Relaxed structures from a DFT study of the aqueous cleavage of the Si-N bond of Si(NHSiH3)2F-NHSiH3 (a cluster model of silicon nitride) by HF with H3PO4; 3 further explicit waters, its parts already together

They can include metastable forms and fragments. Learned potentials proposed many of the starting structures.

The reactants' complex (2 F, 22 H, 3 N, 7 O, 1 P and 4 Si atoms, singlet), relaxed in B3LYP-D4 in a continuum of water:
39
pbc="F F F"
F -0.082 -2.365 -2.36
Si -0.27 -1.707 -0.884
N -1.425 -0.469 -0.929
Si -3.111 -0.532 -1.318
N -0.737 -2.988 0.137
Si -1.618 -2.866 1.628
N 1.264 -1.076 -0.394
Si 2.426 -2.051 0.497
F 2.729 0.842 -2.191
O 1.498 3.311 1.043
P 0.302 2.308 0.991
O -0.603 2.826 2.155
O 0.828 0.896 1.448
O -0.395 2.237 -0.33
O -2.719 1.35 2.47
O 0.647 1.848 -2.713
O 3.591 2.52 -0.224
H -1.07 0.478 -0.737
H -3.486 -1.954 -1.502
H -3.924 0.058 -0.222
H -3.421 0.219 -2.561
H -0.468 -3.932 -0.148
H -3.09 -2.926 1.429
H -1.217 -3.984 2.515
H -1.301 -1.567 2.269
H 1.727 -0.472 -1.088
H 3.701 -1.299 0.504
H 2.642 -3.383 -0.119
H 1.941 -2.24 1.883
H 1.795 1.281 -2.462
H 2.332 3.023 0.519
H -1.449 2.275 2.285
H 0.951 0.194 0.729
H -2.422 0.434 2.604
H -3.252 1.318 1.659
H 0.233 2.023 -1.816
H 0.06 1.215 -3.158
H 4.067 3.244 -0.66
H 3.329 1.908 -0.949

The products' complex (2 F, 22 H, 3 N, 7 O, 1 P and 4 Si atoms, singlet), relaxed in B3LYP-D4 in a continuum of water:
39
pbc="F F F"
F 1.728 -1.018 1.062
Si 0.882 0.407 1.657
N -0.684 -0.39 1.068
Si -1.525 -1.474 2.252
N 1.413 0.032 3.241
Si 2.504 -1.215 3.752
N -0.094 2.007 -1.683
Si 0.043 3.526 -2.66
F -0.031 1.738 2.158
O 0.556 -0.284 -3.079
P 0.634 -1.561 -2.3
O -0.475 -1.846 -1.317
O 0.751 -2.728 -3.395
O 2.033 -1.68 -1.525
O -2.503 1.331 -0.378
O -3.009 -0.966 -1.702
O 1.645 1.352 0.507
H -1.354 0.347 0.768
H -0.601 -2.578 2.566
H -1.855 -0.662 3.438
H -2.743 -1.96 1.573
H 1.102 0.671 3.972
H 2.69 -1.042 5.216
H 1.977 -2.581 3.51
H 3.836 -1.12 3.103
H -1.042 1.871 -1.258
H 1.425 3.566 -3.175
H -0.955 3.415 -3.741
H -0.246 4.648 -1.746
H -3.279 1.876 -0.179
H -3.173 -0.869 -2.652
H -0.52 -0.951 0.194
H 0.111 1.139 -2.252
H 1.968 -1.473 -0.563
H -2.829 0.548 -0.896
H 0.578 1.966 -0.887
H -2.084 -1.319 -1.633
H 0.786 -3.623 -3.018
H 2.338 0.9 0.003

An intermediate (2 F, 22 H, 3 N, 7 O, 1 P and 4 Si atoms, singlet), relaxed in B3LYP-D4 in a continuum of water:
39
pbc="F F F"
F 0.553 0.195 -2.533
Si -0.14 0.17 -0.99
N 0.03 -1.751 -0.937
Si -1.442 -2.721 -1.362
N 1.678 0.318 -0.278
Si 3.081 0.099 -1.403
N -0.283 2.095 -1.038
Si -1.792 2.8 -1.756
F -1.673 0.025 -1.69
O -0.349 2.213 1.92
P -0.671 0.742 2.023
O -1.879 0.351 2.83
O 0.647 0.029 2.608
O -0.834 0.122 0.583
O 0.332 -2.543 1.872
O -2.25 -2.339 2.672
O 2.2 2.77 1.203
H 0.799 -2.061 -1.544
H -1.744 -2.513 -2.789
H -1.066 -4.132 -1.12
H -2.539 -2.326 -0.463
H 1.773 -0.337 0.509
H 3.109 1.248 -2.324
H 4.287 0.091 -0.546
H 2.935 -1.198 -2.089
H 0.53 2.503 -1.517
H -1.887 2.376 -3.163
H -1.62 4.267 -1.672
H -2.931 2.369 -0.927
H 2.177 3.568 0.655
H -0.22 2.429 -0.057
H -2.85 -2.506 1.928
H 1.829 1.24 0.191
H -0.613 -2.622 2.17
H 0.634 -0.957 2.458
H 0.803 -3.302 2.249
H -2.197 -1.348 2.741
H 1.282 2.68 1.565
H 0.301 -2.043 0.024

An intermediate (2 F, 22 H, 3 N, 7 O, 1 P and 4 Si atoms, singlet), relaxed in B3LYP-D4 in a continuum of water:
39
pbc="F F F"
F 0.053 -0.419 2.64
Si 0.23 -0.705 0.968
N -0.398 -2.53 1.328
Si -0.584 -3.63 -0.102
N -1.62 -0.119 0.752
Si -2.624 0.272 2.203
N 0.878 1.102 0.777
Si 1.491 1.983 2.224
F 1.806 -1.248 1.187
O -0.924 0.371 -2.608
P -0.85 1.934 -2.296
O -1.972 2.53 -3.281
O 0.452 2.522 -2.755
O -1.231 2.161 -0.851
O 2.657 -1.206 -1.957
O 2.634 1.478 -1.557
O 0.24 -0.997 -0.723
H 0.288 -2.935 1.978
H -0.992 -4.939 0.457
H -1.66 -3.093 -0.953
H 0.718 -3.757 -0.777
H -1.606 0.726 0.13
H -2.033 1.444 2.868
H -3.976 0.591 1.692
H -2.676 -0.925 3.065
H 1.634 1.088 0.065
H 2.457 1.128 2.937
H 2.169 3.194 1.709
H 0.344 2.366 3.066
H 1.126 -1.166 -1.127
H 2.547 -1.415 -2.897
H -1.268 -2.531 1.876
H 1.879 1.913 -2.038
H -2.114 -0.81 0.173
H 2.76 -0.223 -1.92
H 0.155 1.68 0.302
H 3.386 2.083 -1.623
H -0.496 -0.191 -1.882
H -2.879 2.271 -3.05

An intermediate (2 F, 22 H, 3 N, 7 O, 1 P and 4 Si atoms, singlet), relaxed in B3LYP-D4 in a continuum of water:
39
pbc="F F F"
F 2.624 0.401 -2.394
Si 1.534 0.833 -1.163
N 2.754 1.537 -0.18
Si 2.591 2.326 1.353
N 0.445 1.602 -2.277
Si -0.698 2.862 -1.88
N 1.26 -0.992 -0.865
Si 2.427 -1.764 0.304
F 0.371 1.128 0.136
O -3.047 -0.725 -1.12
P -2.406 -0.98 0.28
O -2.042 0.413 0.943
O -3.612 -1.498 1.115
O -1.205 -1.869 0.23
O -3.012 -2.177 3.502
O -1.373 -0.519 -3.054
O -0.46 -2.722 2.758
H 3.686 1.562 -0.59
H 3.943 2.82 1.722
H 1.669 3.489 1.316
H 2.124 1.415 2.427
H 0.846 1.704 -3.211
H -1.053 3.53 -3.157
H -0.138 3.876 -0.954
H -1.931 2.308 -1.277
H 1.332 -1.481 -1.767
H 2.193 -1.13 1.612
H 3.787 -1.535 -0.211
H 2.088 -3.201 0.325
H 0.298 -1.205 -0.513
H -2.387 -0.634 -1.902
H -1.145 0.741 0.687
H -3.404 -1.746 2.096
H -2.045 -2.374 3.38
H -3.051 -1.43 4.119
H -1.788 -0.25 -3.889
H -0.733 0.203 -2.834
H 0.193 -2.093 3.102
H -0.635 -2.426 1.833

An intermediate (2 F, 22 H, 3 N, 7 O, 1 P and 4 Si atoms, singlet), relaxed in B3LYP-D4 in a continuum of water:
39
pbc="F F F"
F 0.439 1.647 1.155
Si -0.922 0.738 0.683
N -0.178 -0.734 1.504
Si -0.489 -0.887 3.294
N -2.011 1.748 1.512
Si -3.74 1.599 1.635
N -0.4 0.952 -1.074
Si -1.664 0.885 -2.388
F -2.183 -0.26 0.124
O 2.518 -1.181 0.257
P 2.176 -1.869 -1.143
O 3.595 -2.113 -1.867
O 1.364 -0.904 -1.98
O 1.607 -3.223 -0.868
O 3.037 1.375 0.103
O 2.63 1.447 -2.62
O -0.814 -3.195 0.341
H 0.846 -0.752 1.337
H 0.009 0.345 3.931
H 0.256 -2.082 3.733
H -1.946 -1.051 3.442
H -1.601 2.544 2.001
H -4.147 0.317 2.261
H -4.198 2.717 2.497
H -4.414 1.705 0.318
H 0.151 1.817 -1.155
H -2.826 1.673 -1.943
H -1.018 1.504 -3.564
H -1.976 -0.531 -2.633
H 2.194 1.689 0.477
H 2.773 -0.199 0.194
H -0.522 -1.623 1.048
H 3.414 1.319 -3.174
H 0.046 -3.267 -0.149
H 2.957 1.528 -0.871
H 0.309 0.192 -1.326
H 2.214 0.555 -2.54
H -1.493 -3.124 -0.347
H 4.008 -1.301 -2.206

An intermediate (2 F, 22 H, 3 N, 7 O, 1 P and 4 Si atoms, singlet), relaxed in B3LYP-D4 in a continuum of water:
39
pbc="F F F"
F 0.397 0.225 0.975
Si -1.254 -0.141 1.115
N -0.994 -0.475 3.037
Si 0.622 -0.086 3.751
N -1.733 1.543 1.349
Si -3.283 2.145 1.789
N -1.4 -0.101 -0.813
Si -1.457 1.526 -1.593
F -2.823 -0.729 1.248
O 2.748 -0.386 -0.344
P 2.01 -1.606 -1.095
O 3.212 -2.293 -1.848
O 0.976 -1.049 -2.043
O 1.475 -2.583 -0.073
O 4.099 -0.895 -3.867
O 1.909 0.727 -3.848
O -0.722 -1.946 0.942
H -1.218 -1.46 3.23
H 1.614 -0.993 3.15
H 0.51 -0.334 5.206
H 0.9 1.339 3.495
H -0.968 2.206 1.463
H -3.765 1.626 3.103
H -3.192 3.625 1.894
H -4.328 1.807 0.789
H -0.589 -0.595 -1.247
H -0.312 2.321 -1.119
H -1.312 1.264 -3.045
H -2.762 2.162 -1.348
H 3.369 -0.228 -3.961
H 2.11 0.114 0.202
H -1.719 0.056 3.535
H 1.475 0.111 -3.201
H 0.197 -2.224 0.516
H 4.891 -0.381 -3.641
H -2.226 -0.645 -1.092
H 1.361 0.688 -4.646
H -1.406 -2.575 0.661
H 3.59 -1.76 -2.625
